Relaxed surfaces of MgTe2O5 (Pbcn)

Miller indices refer to the conventional cell with roughly a = 7.2 Å, b = 10.7 Å, c = 6.0 Å. A slab's termination, or an adsorbate's site, needn't be the most stable one. Unless it was free, the lattice is the bulk crystal's, which may come from another functional.

A (010) slab (4 Mg, 20 O and 8 Te atoms), relaxed in r2SCAN+rVV10:
32
Lattice="5.9554 0 0 0 7.2472 0 0 0 23.7436" pbc="T T F"
O 4.467 0 7.133
O 3.058 2.48 7.102
O 5.875 4.767 7.102
Mg 1.489 3.624 7.457
Te 3.033 0.924 8.091
Te 5.9 6.323 8.091
O 0.926 2.207 8.72
O 2.052 5.04 8.72
O 4.041 1.388 9.619
O 4.893 5.859 9.619
Te 5.93 2.655 10.258
Te 3.003 4.592 10.258
O 1.489 3.624 11.147
Mg 4.467 0 11.241
O 0.264 1.086 11.206
O 2.714 6.161 11.206
Mg 1.489 0 12.503
O 3.241 1.086 12.538
O 5.692 6.161 12.538
O 4.467 3.624 12.597
Te 2.952 2.655 13.485
Te 0.025 4.592 13.485
O 1.063 1.388 14.125
O 1.915 5.859 14.125
O 3.904 2.207 15.023
O 5.029 5.04 15.023
Te 0.056 0.924 15.653
Te 2.922 6.323 15.653
Mg 4.467 3.624 16.286
O 1.489 0 16.61
O 0.08 2.48 16.642
O 2.898 4.767 16.642

A (010) slab (8 Mg, 40 O and 16 Te atoms), relaxed in r2SCAN+rVV10 with the first 40 atoms held:
64
Lattice="5.9554 0 0 0 7.2472 0 0 0 34.371" pbc="T T F"
O 0.299 1.077 11.169
O 1.489 3.624 11.217
O 2.679 6.17 11.169
Mg 4.467 0 11.27
Mg 1.489 0 12.474
O 4.467 3.624 12.527
O 3.277 1.077 12.575
O 5.656 6.17 12.575
Te 3.017 2.657 13.518
Te 5.916 4.591 13.518
O 1.088 1.379 14.043
O 1.89 5.868 14.043
O 4.065 2.245 15.015
O 4.868 5.003 15.015
Te 0.039 0.967 15.54
Te 2.938 6.28 15.54
O 1.489 0 16.53
O 0.299 2.547 16.482
O 2.679 4.7 16.482
Mg 4.467 3.624 16.584
O 4.467 0 17.841
Mg 1.489 3.624 17.787
O 3.277 2.547 17.889
O 5.656 4.7 17.889
Te 3.017 0.967 18.831
Te 5.916 6.28 18.831
O 1.088 2.245 19.356
O 1.89 5.003 19.356
O 4.065 1.379 20.328
O 4.868 5.868 20.328
Te 0.039 2.657 20.853
Te 2.938 4.591 20.853
O 0.299 1.077 21.796
O 1.489 3.624 21.844
O 2.679 6.17 21.796
Mg 4.467 0 21.897
Mg 1.489 0 23.101
O 3.277 1.077 23.202
O 4.467 3.624 23.154
O 5.656 6.17 23.202
O 4.467 0 7.148
O 3.066 2.479 7.105
O 5.867 4.768 7.105
Mg 1.489 3.624 7.444
Te 3.038 0.93 8.107
Te 5.895 6.317 8.107
O 0.952 2.225 8.73
O 2.025 5.022 8.73
O 4.045 1.397 9.635
O 4.888 5.85 9.635
Te 5.948 2.663 10.264
Te 2.985 4.584 10.264
Te 2.971 2.663 24.107
Te 0.007 4.584 24.107
O 1.067 1.397 24.736
O 1.911 5.85 24.736
O 3.93 2.225 25.641
O 5.003 5.022 25.641
Te 0.06 0.93 26.264
Te 2.918 6.317 26.264
Mg 4.467 3.624 26.927
O 1.489 0 27.223
O 0.088 2.479 27.266
O 2.89 4.768 27.266
